Relaxed point defects in Ca2PtO4 (Cmmm)

Each is one defect in a periodic cell, named by the atoms that it adds and removes. Nearby atoms may have rearranged, and its site needn't be the most stable one. Unless it was free, the lattice is the bulk crystal's, which may come from another functional.

Pt in place of one O atom (Ca18O35Pt10, charge -4), loosely relaxed in r2SCAN:
63
Lattice="0 0 9.6875 0 -9.2119 3.2292 10.1726 -4.6059 0" pbc="T T T"
Pt 10.148 -9.145 1.604
O 6.775 -6.674 1.616
Pt 6.776 -4.589 1.591
O 0 -2.442 1.648
O 3.38 -2.14 1.588
O 4.425 -9.189 3.131
Ca 8.509 -11.611 3.242
Ca 5.091 -11.459 3.212
O 8.865 -9.198 3.227
Ca 1.723 -6.88 3.247
Ca 8.431 -6.86 3.223
Ca 5.01 -6.785 3.225
O 1.266 -4.57 3.221
Ca 5.077 -2.336 3.235
Ca 1.733 -2.247 3.234
O 7.91 -4.613 3.305
O 4.998 -4.601 3.799
O 6.782 -11.712 4.814
Pt 3.274 -9.248 4.799
Pt 10.161 -9.214 4.839
O 3.342 -7.18 4.846
O 10.162 -7.146 4.826
O 6.743 -6.735 4.842
O 10.17 -11.273 4.87
Pt 6.662 -4.641 4.918
O 3.41 -2.06 4.869
O 8.209 -4.63 6.313
O 8.875 -9.252 6.442
Ca 5.107 -7.081 6.445
Ca 8.472 -6.919 6.446
O 1.279 -4.631 6.446
Ca 8.419 -11.569 6.462
Ca 1.725 -6.982 6.476
Ca 1.666 -2.233 6.472
O 2.191 -9.226 6.553
O 5.459 -4.641 6.602
O 5.181 -9.278 6.862
O 6.88 -6.645 8.047
Pt 6.971 -4.589 7.98
O 3.329 -2.072 8.049
O 6.771 -11.801 8.114
O 10.159 -11.369 8.053
Pt 10.155 -9.269 8.058
Pt 3.571 -9.215 8.091
O 10.154 -7.254 8.056
O 3.447 -7.12 8.08
O 8.735 -4.579 9.139
O 2.055 -9.207 9.468
O 4.921 -9.205 9.641
O 5.685 -4.575 9.563
Ca 5.085 -11.475 9.677
Ca 8.491 -11.541 9.68
O 8.868 -9.182 9.675
Ca 1.668 -6.98 9.693
Ca 5.141 -6.944 9.668
Ca 8.519 -6.766 9.708
O 1.269 -4.611 9.673
Ca 1.712 -2.296 9.705
Pt 3.155 -9.191 11.233
O 6.847 -11.714 11.277
O 10.156 -11.161 11.288
O 3.33 -7.097 11.256
Pt 0.565 -9.189 11.895

Pt in place of one O atom (Ca18O35Pt10, charge -1, atomic moments summing to 0.8 μB), loosely relaxed in r2SCAN:
63
Lattice="0 0 9.6875 0 -9.2119 3.2292 10.1726 -4.6059 0" pbc="T T T"
O 6.787 -6.669 1.591
Pt 6.768 -4.599 1.597
O 0.002 -2.516 1.571
O 3.391 -2.086 1.599
Pt 1.219 -9.212 3.123
Ca 8.53 -11.538 3.211
Ca 5.11 -11.441 3.209
O 4.516 -9.208 3.169
O 8.85 -9.182 3.208
Ca 5.097 -6.969 3.206
Ca 8.476 -6.885 3.199
Ca 1.823 -6.597 3.212
O 5.478 -4.622 3.219
O 8.059 -4.603 3.211
O 1.235 -4.45 3.199
Ca 1.678 -2.164 3.195
O 6.787 -11.742 4.817
Pt 3.312 -9.198 4.818
Pt 10.144 -9.166 4.824
O 3.398 -7.101 4.826
O 10.145 -7.098 4.83
O 6.783 -6.696 4.817
O 0.014 -6.619 4.816
Pt 6.773 -4.622 4.828
O 3.397 -2.082 4.829
Ca 5.076 -11.472 6.44
Ca 8.462 -11.521 6.431
O 8.866 -9.221 6.43
Ca 5.084 -6.966 6.445
Ca 1.704 -6.936 6.435
Ca 8.461 -6.915 6.446
O 1.259 -4.618 6.431
O 5.497 -4.617 6.446
O 8.072 -4.616 6.437
Ca 1.68 -2.294 6.445
O 2.159 -9.17 6.526
O 4.886 -9.214 6.641
O 10.142 -11.352 8.036
Pt 10.141 -9.276 8.04
O 3.379 -2.096 8.037
O 6.786 -11.776 8.055
Pt 3.465 -9.216 8.086
O 3.4 -7.138 8.077
O 6.796 -6.652 8.061
Pt 6.785 -4.595 8.054
O 0.006 -2.623 8.055
O 2.058 -9.261 9.581
Ca 5.083 -11.5 9.661
Ca 8.465 -11.533 9.67
O 4.758 -9.221 9.688
O 8.851 -9.234 9.659
Ca 1.65 -7.045 9.681
Ca 5.09 -6.93 9.663
Ca 8.523 -6.881 9.655
O 1.234 -4.754 9.663
O 5.493 -4.582 9.661
O 8.078 -4.598 9.678
Ca 1.822 -2.609 9.674
Pt 3.263 -9.226 11.247
O 6.791 -11.734 11.287
O 10.165 -11.248 11.301
Pt 10.127 -9.196 11.275
O 3.371 -7.141 11.259

Pt in place of one O atom (Ca18O35Pt10, charge -3, atomic moments summing to 0.9 μB), loosely relaxed in r2SCAN:
63
Lattice="0 0 9.6875 0 -9.2119 3.2292 10.1726 -4.6059 0" pbc="T T T"
Pt 10.143 -9.158 1.604
O 6.78 -6.684 1.612
Pt 6.78 -4.601 1.598
O -0.001 -2.467 1.638
O 3.387 -2.133 1.583
Ca 8.524 -11.612 3.247
O 4.504 -9.197 3.167
O 8.863 -9.196 3.227
Ca 8.436 -6.862 3.225
Ca 1.743 -6.796 3.244
Ca 5.044 -6.793 3.222
O 1.26 -4.544 3.22
Ca 5.054 -2.444 3.227
Ca 1.703 -2.239 3.23
O 7.899 -4.615 3.315
O 4.977 -4.631 3.855
O 6.782 -11.728 4.827
Pt 3.315 -9.246 4.799
Pt 10.157 -9.199 4.839
O 3.353 -7.186 4.841
O 10.163 -7.131 4.832
O 3.389 -2.05 4.848
O 6.748 -6.711 4.865
O 0.002 -6.649 4.864
Pt 6.67 -4.625 4.932
O 8.227 -4.614 6.316
O 8.872 -9.247 6.445
Ca 5.078 -6.949 6.444
Ca 8.486 -6.91 6.449
O 1.277 -4.622 6.445
Ca 8.428 -11.574 6.459
O 2.116 -9.214 6.503
Ca 1.698 -6.96 6.47
Ca 1.675 -2.247 6.478
O 4.864 -9.261 6.565
O 5.485 -4.611 6.635
Pt 3.484 -9.207 8.05
O 6.874 -6.658 8.043
Pt 7.006 -4.592 7.994
O 6.756 -11.771 8.104
O 10.159 -11.365 8.056
Pt 10.154 -9.271 8.057
O 10.167 -7.254 8.057
O 3.419 -7.117 8.068
O 3.362 -2.071 8.064
O 8.784 -4.59 9.166
O 2.101 -9.215 9.536
O 4.867 -9.199 9.553
O 5.704 -4.589 9.563
Ca 5.078 -11.48 9.677
Ca 8.491 -11.527 9.678
O 8.868 -9.189 9.672
Ca 1.669 -6.991 9.702
Ca 5.136 -6.923 9.67
Ca 8.526 -6.783 9.706
O 1.265 -4.648 9.675
Ca 1.729 -2.387 9.701
O 6.861 -11.725 11.279
O 10.163 -11.179 11.293
Pt 3.227 -9.198 11.278
O 3.359 -7.11 11.271
Pt 0.656 -9.194 12.057
Ca 5.123 -11.494 12.9

One interstitial Ca atom (Ca37O72Pt18, charge +2), relaxed in r2SCAN:
127
Lattice="10.1726 -4.6059 6.4583 10.1726 4.6059 -6.4583 -6.7817 9.2119 6.4583" pbc="T T T"
Ca 5.099 2.31 -3.21
Ca 8.463 2.303 -3.217
O 8.047 4.613 -3.222
O 12.29 4.602 -3.223
Ca 8.479 6.913 -3.225
O 3.393 2.062 -1.614
O 10.17 2.054 -1.627
O 13.56 2.547 -1.614
O 6.783 2.555 -1.602
Pt 6.785 4.62 -1.6
Pt 13.554 4.615 -1.606
O 6.781 6.689 -1.608
O 10.171 7.146 -1.62
O 4.663 0.006 -0.006
O 15.669 0.029 -0.001
O 18.225 0.021 0.003
Ca 1.706 2.286 0.009
Ca 5.089 2.306 0.005
Ca 8.491 2.306 -0.012
Ca 11.854 2.3 -0.019
Ca 15.243 2.318 0.005
O 1.281 4.581 -0.008
O 8.099 4.612 -0.011
O 12.242 4.607 -0.013
Ca 1.757 6.805 0.044
Ca 5.103 6.936 0.001
Ca 8.493 6.913 -0.013
Ca 11.849 6.908 -0.016
O 4.583 9.212 -0.023
O 8.893 9.219 0.007
Ca 5.103 11.495 0
O 5.546 4.621 0.069
Pt 3.39 0.001 1.615
Pt 10.184 -0.019 1.602
Pt 16.943 0.022 1.628
O 10.177 2.048 1.622
O 3.392 2.07 1.616
O 16.947 2.092 1.619
O -0.002 2.524 1.613
O 6.794 2.55 1.609
O 13.55 2.548 1.606
Pt -0.001 4.592 1.615
Pt 6.858 4.614 1.624
Pt 13.485 4.612 1.621
O 0.001 6.661 1.602
O 6.791 6.68 1.608
O 3.381 7.141 1.621
O 10.171 7.161 1.627
Pt 3.315 9.207 1.605
O 3.378 11.271 1.621
O 6.779 11.75 1.614
Ca 5.075 -2.282 3.221
O 4.674 0.018 3.24
O 8.902 -0.018 3.227
O 11.459 -0.028 3.23
O 15.663 0.019 3.243
Ca 8.415 2.2 3.185
Ca 11.934 2.195 3.185
Ca 1.688 2.295 3.228
Ca 5.068 2.327 3.23
Ca 15.273 2.332 3.234
O -1.281 4.607 3.224
O 1.278 4.601 3.223
O 14.754 4.61 3.249
Ca -1.676 6.913 3.245
Ca 1.679 6.907 3.243
Ca 5.068 6.884 3.228
Ca 8.413 7.02 3.185
Ca 11.929 7.014 3.184
O -2.072 9.215 3.242
O 2.072 9.209 3.24
O 4.626 9.198 3.161
O 8.892 9.242 3.238
Ca 5.083 11.514 3.224
O 5.59 4.609 3.252
O 8.235 4.609 3.277
O 12.111 4.606 3.275
O 6.781 -2.616 4.847
O 10.173 -1.986 4.842
Pt 10.178 0.039 4.84
O 3.387 2.078 4.848
O 10.175 2.241 4.841
O 6.806 2.538 4.845
O 13.54 2.54 4.846
Pt -0.001 4.607 4.844
Pt 6.869 4.607 4.845
Ca 10.173 4.607 4.833
Pt 13.477 4.608 4.844
O 0.001 6.673 4.85
O 6.805 6.675 4.842
O 13.539 6.676 4.843
O 10.17 6.974 4.845
O -3.388 7.137 4.84
O 3.391 7.131 4.837
Pt -3.383 9.206 4.835
Pt 3.386 9.201 4.83
Pt 10.167 9.176 4.848
O 8.893 -0.016 6.444
O 5.589 4.604 6.437
O 8.231 4.609 6.414
O 12.113 4.606 6.412
O -4.675 9.197 6.449
O 4.681 9.196 6.444
Ca 8.476 -2.301 6.475
O 4.625 0.018 6.522
Ca 8.417 2.205 6.503
Ca 5.067 2.33 6.457
O 1.28 4.607 6.463
Ca -1.69 6.919 6.46
Ca 1.693 6.908 6.455
Ca 5.072 6.884 6.454
Ca 8.413 7.016 6.503
Ca 11.928 7.011 6.503
O 2.125 9.208 6.452
O 3.381 2.072 8.066
O 6.791 2.536 8.08
Pt 0.001 4.625 8.072
Pt 6.857 4.602 8.067
O 0.001 6.692 8.074
O 6.794 6.667 8.081
O 3.398 7.123 8.069
O 10.168 7.167 8.067
O 5.545 4.59 9.625
Ca 5.106 2.277 9.689
O 1.28 4.628 9.702
Ca 1.695 6.911 9.672
Ca 5.1 6.895 9.683

Ca in place of one Pt atom (Ca37O72Pt17, charge -2), loosely relaxed in r2SCAN:
126
Lattice="10.1726 -4.6059 6.4583 10.1726 4.6059 -6.4583 -6.7817 9.2119 6.4583" pbc="T T T"
Ca 8.496 2.314 -3.228
Ca 11.905 2.309 -3.222
Ca 15.226 2.316 -3.224
O 8.077 4.612 -3.238
Ca 8.498 6.909 -3.224
O 12.147 4.601 -2.995
O 3.389 2.081 -1.667
O 10.158 2.044 -1.604
O 13.566 2.525 -1.562
O 6.796 2.563 -1.625
Pt 6.794 4.619 -1.62
O 6.786 6.695 -1.613
O 10.161 7.148 -1.605
Pt 13.565 4.604 -1.539
O 8.877 -0.006 0.01
O 15.679 0.007 0.001
O 18.251 -0.002 0.01
Ca 1.73 2.291 -0.004
Ca 5.049 2.297 -0.006
Ca 8.458 2.293 -0.001
Ca 11.859 2.325 -0.001
Ca 15.271 2.333 0
O 1.267 4.609 -0.013
O 5.514 4.618 -0.013
O 8.081 4.61 -0.009
Ca 1.696 6.902 -0.001
Ca 5.088 6.912 0.002
Ca 8.477 6.919 0.002
Ca 11.86 6.879 -0.004
O 4.663 9.204 0.013
O 8.899 9.212 0.004
Ca 5.123 11.524 0
O 12.244 4.601 0.094
Ca 3.391 0.001 1.616
Pt 10.165 -0.003 1.615
Pt 16.961 0.004 1.616
O 10.162 2.064 1.619
O 16.966 2.072 1.622
O 3.39 2.261 1.613
O -0.004 2.54 1.614
O 6.786 2.546 1.61
O 13.564 2.529 1.637
Pt -0.005 4.606 1.611
Pt 6.792 4.611 1.605
O 0.007 6.677 1.61
O 6.782 6.685 1.613
O 3.39 7.135 1.616
O 10.166 7.141 1.62
Pt 3.381 9.209 1.624
O 3.386 11.273 1.62
O 6.783 11.558 1.617
Pt 13.56 4.603 1.658
O -2.071 9.216 3.136
Ca 8.458 -2.293 3.228
O 8.877 0.003 3.22
O 11.449 -0.006 3.229
O 15.677 0.003 3.229
Ca 1.728 2.287 3.234
Ca 5.05 2.296 3.23
Ca 8.461 2.301 3.229
Ca 11.863 2.301 3.23
Ca 15.264 2.312 3.231
O -1.287 4.612 3.229
O 1.274 4.605 3.226
O 5.51 4.616 3.217
O 8.088 4.613 3.209
Ca -1.687 6.938 3.234
Ca 1.695 6.899 3.227
Ca 5.084 6.908 3.227
Ca 8.477 6.918 3.23
Ca 11.865 6.898 3.228
O 2.09 9.209 3.237
O 4.657 9.202 3.243
O 8.908 9.21 3.242
Ca -1.686 11.493 3.23
O 12.256 4.598 3.266
O 14.851 4.608 3.277
O 4.81 0.002 3.464
O 10.158 -2.05 4.834
Pt 10.16 0.006 4.839
O 10.17 2.08 4.843
O 6.796 2.562 4.841
Pt 0 4.605 4.844
Pt 6.796 4.619 4.819
O 0.012 6.668 4.835
O 6.783 6.697 4.836
O 13.55 6.652 4.847
O -3.389 7.136 4.798
O 3.386 7.124 4.842
O 10.176 7.133 4.844
Pt -3.392 9.214 4.769
Pt 3.377 9.2 4.85
Pt 10.187 9.207 4.849
O 6.798 -2.554 4.854
O 3.39 2.076 4.89
O 13.562 2.517 4.852
Pt 13.55 4.595 4.869
O -4.809 9.211 6.225
O -1.975 9.217 6.225
O 5.495 4.605 6.411
O 8.091 4.616 6.422
Ca 8.497 -2.311 6.46
O 8.876 0.003 6.455
Ca 5.092 2.284 6.455
Ca 8.481 2.315 6.46
O 1.288 4.599 6.458
O 12.257 4.601 6.478
Ca -1.727 6.925 6.454
Ca 1.675 6.909 6.454
Ca 5.081 6.901 6.456
Ca 8.483 6.913 6.458
Ca 11.885 6.912 6.459
O 4.667 9.209 6.459
O 4.709 0.002 6.556
Pt 6.786 4.609 8.031
O 3.384 2.067 8.089
O 6.79 2.54 8.057
Pt 0.007 4.606 8.076
O 0.005 6.672 8.073
O 6.782 6.683 8.051
O 3.379 7.141 8.066
O 10.183 7.148 8.069
O 5.464 4.604 9.59
Ca 5.082 2.323 9.691
O 1.298 4.604 9.692
Ca 5.075 6.88 9.688
